Relaxed surfaces of Hf2ZrN2 (R-3m)

Miller indices refer to the conventional cell with roughly a = 3.2 Å, c = 23.3 Å. A slab's termination, or an adsorbate's site, needn't be the most stable one. Unless it was free, the lattice is the bulk crystal's, which may come from another functional.

A (01-15) slab (8 Hf, 8 N and 4 Zr atoms), relaxed in RPBE:
20
Lattice="3.263 0 0 1.6315 9.1559 0 0 0 22.7882" pbc="T T F"
N 3.263 4.997 7.591
Hf 1.631 6.462 7.598
N 3.263 1.687 7.831
Zr 1.631 3.363 7.894
Hf 1.632 0.231 8.069
Hf 3.263 5.119 9.957
N 1.631 3.534 10.095
Zr 3.263 1.912 10.237
N 1.631 0.258 10.254
Hf 1.632 7.789 10.429
Hf 1.631 3.689 12.359
N 3.263 2.065 12.534
Zr 1.631 0.411 12.551
N 1.632 7.944 12.693
Hf 3.263 6.36 12.831
Hf 3.263 2.091 14.72
Zr 1.632 8.116 14.894
N 1.631 0.635 14.957
Hf 1.632 5.017 15.19
N 3.263 6.481 15.197

A (01-15) slab with H added as an adsorbate (1 H, 16 Hf, 16 N and 8 Zr atoms), relaxed in RPBE with the first 20 atoms held:
41
Lattice="6.5259 0 0 1.6315 9.1559 0 0 0 22.7882" pbc="T T F"
N 3.263 4.997 6.341
N 6.526 4.997 6.341
Hf 1.631 6.462 6.348
Hf 4.894 6.462 6.348
N 3.263 1.687 6.581
N 6.526 1.687 6.581
Zr 1.631 3.363 6.644
Zr 4.894 3.363 6.644
Hf 1.632 0.231 6.819
Hf 4.895 0.231 6.819
Hf 3.263 5.119 8.707
Hf 6.526 5.119 8.707
N 1.631 3.534 8.845
N 4.894 3.534 8.845
N 1.631 0.258 9.004
N 4.894 0.258 9.004
Zr 3.263 1.912 8.987
Zr 6.526 1.912 8.987
Hf 1.632 7.789 9.179
Hf 4.895 7.789 9.179
Hf 1.627 3.686 11.105
Hf 4.894 3.688 11.107
Zr 1.63 0.408 11.298
Zr 4.896 0.408 11.298
N 3.263 2.052 11.303
N 6.526 2.062 11.286
N 1.631 7.938 11.441
N 4.895 7.943 11.447
Hf 3.266 6.351 11.589
Hf 6.528 6.356 11.586
Hf 3.263 2.133 13.471
Hf 6.525 2.085 13.461
Zr 1.628 8.107 13.639
Zr 4.897 8.118 13.645
N 1.641 0.641 13.693
N 4.884 0.642 13.693
Hf 1.629 5.01 13.945
Hf 4.897 5.012 13.947
N 3.263 6.497 13.943
N 6.525 6.489 13.941
H 3.264 3.83 14.693

A (01-15) slab with N added as an adsorbate (16 Hf, 17 N and 8 Zr atoms), relaxed in RPBE with the first 20 atoms held:
41
Lattice="6.5259 0 0 1.6315 9.1559 0 0 0 22.7882" pbc="T T F"
N 3.263 4.997 6.341
N 6.526 4.997 6.341
Hf 1.631 6.462 6.348
Hf 4.894 6.462 6.348
N 3.263 1.687 6.581
N 6.526 1.687 6.581
Zr 1.631 3.363 6.644
Zr 4.894 3.363 6.644
Hf 1.632 0.231 6.819
Hf 4.895 0.231 6.819
Hf 3.263 5.119 8.707
Hf 6.526 5.119 8.707
N 1.631 3.534 8.845
N 4.894 3.534 8.845
N 1.631 0.258 9.004
N 4.894 0.258 9.004
Zr 3.263 1.912 8.987
Zr 6.526 1.912 8.987
Hf 1.632 7.789 9.179
Hf 4.895 7.789 9.179
Hf 1.635 3.671 11.109
Hf 4.888 3.681 11.115
Zr 1.641 0.41 11.305
Zr 4.885 0.418 11.3
N 3.263 2.068 11.296
N 6.525 2.071 11.281
N 1.623 7.934 11.463
N 4.903 7.936 11.469
Hf 3.264 6.361 11.575
Hf 6.525 6.359 11.604
Hf 6.528 2.084 13.424
Hf 3.262 2.181 13.565
Zr 1.625 8.112 13.641
Zr 4.903 8.126 13.648
N 1.629 0.629 13.686
N 4.901 0.628 13.682
N 3.266 6.567 13.872
Hf 1.7 4.968 14.035
Hf 4.831 4.968 14.04
N 6.526 6.546 13.964
N 3.262 3.809 14.801

A (01-15) slab with OH added as an adsorbate (1 H, 16 Hf, 16 N, 1 O and 8 Zr atoms), relaxed in RPBE with the first 20 atoms held:
42
Lattice="6.5259 0 0 1.6315 9.1559 0 0 0 22.7882" pbc="T T F"
N 3.263 4.997 6.341
N 6.526 4.997 6.341
Hf 1.631 6.462 6.348
Hf 4.894 6.462 6.348
N 3.263 1.687 6.581
N 6.526 1.687 6.581
Zr 1.631 3.363 6.644
Zr 4.894 3.363 6.644
Hf 1.632 0.231 6.819
Hf 4.895 0.231 6.819
Hf 3.263 5.119 8.707
Hf 6.526 5.119 8.707
N 1.631 3.534 8.845
N 4.894 3.534 8.845
N 1.631 0.258 9.004
N 4.894 0.258 9.004
Zr 3.263 1.912 8.987
Zr 6.526 1.912 8.987
Hf 1.632 7.789 9.179
Hf 4.895 7.789 9.179
Hf 1.629 3.689 11.118
Hf 4.892 3.69 11.119
Zr 1.63 0.405 11.293
Zr 4.896 0.409 11.292
N 3.262 2.047 11.295
N 6.527 2.069 11.28
N 1.633 7.935 11.439
N 4.893 7.94 11.444
Hf 3.265 6.339 11.602
Hf 6.529 6.359 11.583
Hf 6.525 2.093 13.44
Hf 3.262 2.132 13.466
Zr 1.629 8.117 13.63
Zr 4.897 8.127 13.636
N 1.644 0.646 13.687
N 4.879 0.648 13.698
N 3.261 6.519 13.926
N 6.525 6.499 13.943
Hf 1.607 5.013 13.968
Hf 4.919 5.017 13.971
O 3.264 3.779 15.027
H 3.266 3.567 15.973

A (01-15) slab with Hf2Zr beyond the crystal's formula (20 Hf, 18 N and 10 Zr atoms), relaxed in r2SCAN:
48
Lattice="3.23 0 0 0 18.1555 0 0 0 25.1045" pbc="T T F"
N 0 4.997 7.58
Hf 1.615 6.468 7.589
N 1.615 14.045 7.6
Hf 0 15.517 7.591
Zr 1.615 3.415 7.823
N 1.615 10.777 7.842
Zr 0 12.436 7.878
Hf 1.615 0.085 8.043
Hf 0 9.324 8.062
Hf 0 5.085 9.9
Hf 1.615 14.215 9.934
N 1.615 3.527 10.05
N 0 12.618 10.042
Zr 0 1.89 10.161
Zr 1.615 10.994 10.202
N 1.615 0.248 10.271
N 0 9.361 10.255
Hf 1.615 7.742 10.391
Hf 0 16.85 10.397
Hf 1.615 3.649 12.271
Hf 0 12.732 12.286
N 0 2.073 12.437
N 1.615 11.16 12.476
Zr 1.615 0.458 12.552
N 1.615 7.913 12.629
Zr 0 9.536 12.552
N 0 16.999 12.668
Hf 0 6.34 12.819
Hf 1.615 15.423 12.833
Hf 0 2.223 14.708
Hf 1.615 11.33 14.713
N 1.615 0.669 14.833
N 0 9.711 14.85
Zr 1.615 8.079 14.902
Zr 0 17.182 14.944
N 0 6.455 15.063
N 1.615 15.545 15.055
Hf 1.615 4.858 15.171
Hf 0 13.987 15.204
Hf 0 9.749 17.042
Hf 1.615 0.832 17.061
Zr 0 6.636 17.227
N 1.615 8.295 17.263
Zr 1.615 15.658 17.281
Hf 0 3.555 17.514
N 1.615 5.028 17.504
Hf 1.615 12.604 17.515
N 0 14.075 17.525

A (01-15) slab with Hf2Zr beyond the crystal's formula (12 Hf, 10 N and 6 Zr atoms), relaxed in r2SCAN:
28
Lattice="3.23 0 0 1.615 9.0778 0 0 0 27.5046" pbc="T T F"
N 3.23 4.97 7.582
Hf 1.615 6.461 7.584
Zr 1.615 3.415 7.843
Hf 1.615 0.091 8.05
Hf 3.23 5.106 9.913
N 1.615 3.532 10.051
Zr 3.23 1.885 10.176
N 1.615 0.242 10.27
Hf 1.615 7.775 10.396
Hf 1.615 3.66 12.274
N 3.23 2.077 12.446
Zr 1.615 0.452 12.536
N 1.615 7.91 12.672
Hf 3.23 6.328 12.818
Hf 3.23 2.23 14.687
N 1.615 0.648 14.833
Zr 1.615 8.106 14.969
N 3.23 6.481 15.059
Hf 1.615 4.898 15.231
Hf 1.615 0.783 17.109
N 1.615 8.316 17.235
Zr 3.23 6.673 17.329
N 1.615 5.026 17.454
Hf 3.23 3.452 17.592
Hf 1.615 8.467 19.455
Zr 1.615 5.143 19.662
Hf 1.615 2.097 19.92
N 3.23 3.588 19.923
